Relaxed surfaces of Ga2Co3Mn3 (R3m)

Miller indices refer to the conventional cell with roughly a = 4.1 Å, c = 19.9 Å. A slab's termination, or an adsorbate's site, needn't be the most stable one. Unless it was free, the lattice is the bulk crystal's, which may come from another functional.

A (11-20) slab with H added as an adsorbate (Co12Ga8HMn12, net moment 22.7 μB), relaxed in RPBE with the first 16 atoms held:
33
Lattice="7.1372 0 0 2.3791 6.7413 0 0 0 20.461" pbc="T T F"
Ga 4.813 3.299 5.603
Ga 7.144 0.114 5.782
Mn 7.095 5.146 5.807
Mn 2.401 1.612 5.88
Mn 2.391 4.226 5.891
Co 4.81 0.884 6.007
Co 7.127 2.567 6.004
Co 4.659 5.791 5.987
Co 1.187 0.823 7.933
Co 3.61 2.557 7.882
Mn 5.925 4.197 7.853
Co 8.313 5.881 7.895
Ga 3.554 0.055 7.977
Mn 5.966 1.663 7.977
Ga 1.209 3.29 7.998
Mn 3.546 5.082 8.025
Ga 4.786 3.292 9.94
Mn 7.106 5.08 9.944
Ga 7.119 0.057 9.994
Co 4.756 0.824 10.027
Mn 2.396 1.663 9.983
Co 7.178 2.553 10.083
Mn 2.367 4.191 10.113
Co 4.741 5.88 10.068
Co 3.598 2.601 11.948
Co 1.255 0.903 11.956
Co 8.215 5.788 11.977
Mn 5.974 1.595 12.118
Mn 5.941 4.217 12.073
Ga 3.576 0.123 12.17
Mn 3.501 5.188 12.176
Ga 1.261 3.305 12.36
H 4.843 2.971 12.998

A (11-20) slab with H added as an adsorbate (Co12Ga8HMn12, net moment 22.9 μB), relaxed in RPBE with the first 16 atoms held:
33
Lattice="7.1372 0 0 2.3791 6.7413 0 0 0 20.461" pbc="T T F"
Ga 4.813 3.299 5.603
Ga 7.144 0.114 5.782
Mn 7.095 5.146 5.807
Mn 2.401 1.612 5.88
Mn 2.391 4.226 5.891
Co 4.81 0.884 6.007
Co 7.127 2.567 6.004
Co 4.659 5.791 5.987
Co 1.187 0.823 7.933
Co 3.61 2.557 7.882
Mn 5.925 4.197 7.853
Co 8.313 5.881 7.895
Ga 3.554 0.055 7.977
Mn 5.966 1.663 7.977
Ga 1.209 3.29 7.998
Mn 3.546 5.082 8.025
Mn 7.121 5.089 9.947
Ga 7.122 0.058 9.964
Co 4.758 0.824 10.027
Mn 2.392 1.657 9.986
Ga 4.779 3.288 9.967
Co 7.177 2.558 10.077
Mn 2.358 4.196 10.111
Co 4.741 5.875 10.066
Co 1.225 0.862 11.976
Co 3.552 2.552 11.953
Co 8.247 5.79 12.011
Mn 5.967 1.62 12.102
Mn 5.975 4.226 12.061
Ga 3.574 0.107 12.173
Mn 3.55 5.12 12.18
Ga 1.248 3.281 12.359
H 0.005 0.008 12.843

A (11-20) slab with OH added as an adsorbate (Co12Ga8HMn12O, net moment 23.1 μB), relaxed in RPBE with the first 16 atoms held:
34
Lattice="7.1372 0 0 2.3791 6.7413 0 0 0 20.461" pbc="T T F"
Ga 4.813 3.299 5.603
Ga 7.144 0.114 5.782
Mn 7.095 5.146 5.807
Mn 2.401 1.612 5.88
Mn 2.391 4.226 5.891
Co 4.81 0.884 6.007
Co 7.127 2.567 6.004
Co 4.659 5.791 5.987
Co 1.187 0.823 7.933
Co 3.61 2.557 7.882
Mn 5.925 4.197 7.853
Co 8.313 5.881 7.895
Ga 3.554 0.055 7.977
Mn 5.966 1.663 7.977
Ga 1.209 3.29 7.998
Mn 3.546 5.082 8.025
Mn 7.097 5.079 9.933
Ga 7.124 0.057 9.99
Co 4.753 0.831 10.017
Mn 2.392 1.667 9.991
Ga 4.784 3.299 9.953
Co 7.17 2.562 10.07
Mn 2.363 4.199 10.111
Co 4.729 5.879 10.091
Co 1.243 0.894 11.978
Co 3.531 2.605 11.951
Co 8.202 5.81 11.971
Ga 3.586 0.166 12.147
Mn 5.986 1.583 12.071
Mn 5.956 4.28 12.097
Mn 3.443 5.171 12.204
Ga 1.185 3.299 12.319
O 4.439 3.808 13.394
H 4.383 3.668 14.351

A (11-20) slab with OH added as an adsorbate (Co12Ga8HMn12O, net moment 23.4 μB), relaxed in RPBE with the first 16 atoms held:
34
Lattice="7.1372 0 0 2.3791 6.7413 0 0 0 20.461" pbc="T T F"
Ga 4.813 3.299 5.603
Ga 7.144 0.114 5.782
Mn 7.095 5.146 5.807
Mn 2.401 1.612 5.88
Mn 2.391 4.226 5.891
Co 4.81 0.884 6.007
Co 7.127 2.567 6.004
Co 4.659 5.791 5.987
Co 1.187 0.823 7.933
Co 3.61 2.557 7.882
Mn 5.925 4.197 7.853
Co 8.313 5.881 7.895
Ga 3.554 0.055 7.977
Mn 5.966 1.663 7.977
Ga 1.209 3.29 7.998
Mn 3.546 5.082 8.025
Mn 7.107 5.074 9.939
Ga 7.117 0.064 9.993
Co 4.755 0.821 10.03
Mn 2.4 1.67 9.988
Ga 4.793 3.291 9.956
Co 7.176 2.554 10.091
Mn 2.375 4.193 10.088
Co 4.74 5.876 10.053
Co 1.248 0.897 11.973
Co 3.555 2.573 11.951
Co 8.222 5.798 11.974
Ga 3.548 0.084 12.14
Mn 5.97 1.566 12.134
Mn 5.988 4.234 12.11
Mn 3.486 5.191 12.126
Ga 1.277 3.318 12.312
O 5.003 2.958 13.381
H 4.879 2.945 14.342

A (11-20) slab with OH added as an adsorbate (Co12Ga8HMn12O, net moment 23.1 μB), relaxed in RPBE with the first 16 atoms held:
34
Lattice="7.1372 0 0 2.3791 6.7413 0 0 0 20.461" pbc="T T F"
Ga 4.813 3.299 5.603
Ga 7.144 0.114 5.782
Mn 7.095 5.146 5.807
Mn 2.401 1.612 5.88
Mn 2.391 4.226 5.891
Co 4.81 0.884 6.007
Co 7.127 2.567 6.004
Co 4.659 5.791 5.987
Co 1.187 0.823 7.933
Co 3.61 2.557 7.882
Mn 5.925 4.197 7.853
Co 8.313 5.881 7.895
Ga 3.554 0.055 7.977
Mn 5.966 1.663 7.977
Ga 1.209 3.29 7.998
Mn 3.546 5.082 8.025
Ga 7.12 0.062 9.987
Co 4.763 0.846 9.998
Mn 2.381 1.657 9.959
Ga 4.792 3.323 9.965
Mn 7.083 5.084 9.955
Co 7.17 2.572 10.075
Mn 2.355 4.215 10.114
Co 4.714 5.88 10.104
Co 3.493 2.56 11.865
Co 1.243 0.897 11.95
Co 8.228 5.814 11.971
Ga 3.61 0.155 12.096
Mn 5.969 1.605 12.062
Mn 5.898 4.216 12.191
Ga 1.2 3.311 12.342
Mn 3.442 5.124 12.279
O 4.693 4.564 13.747
H 4.426 3.805 14.293
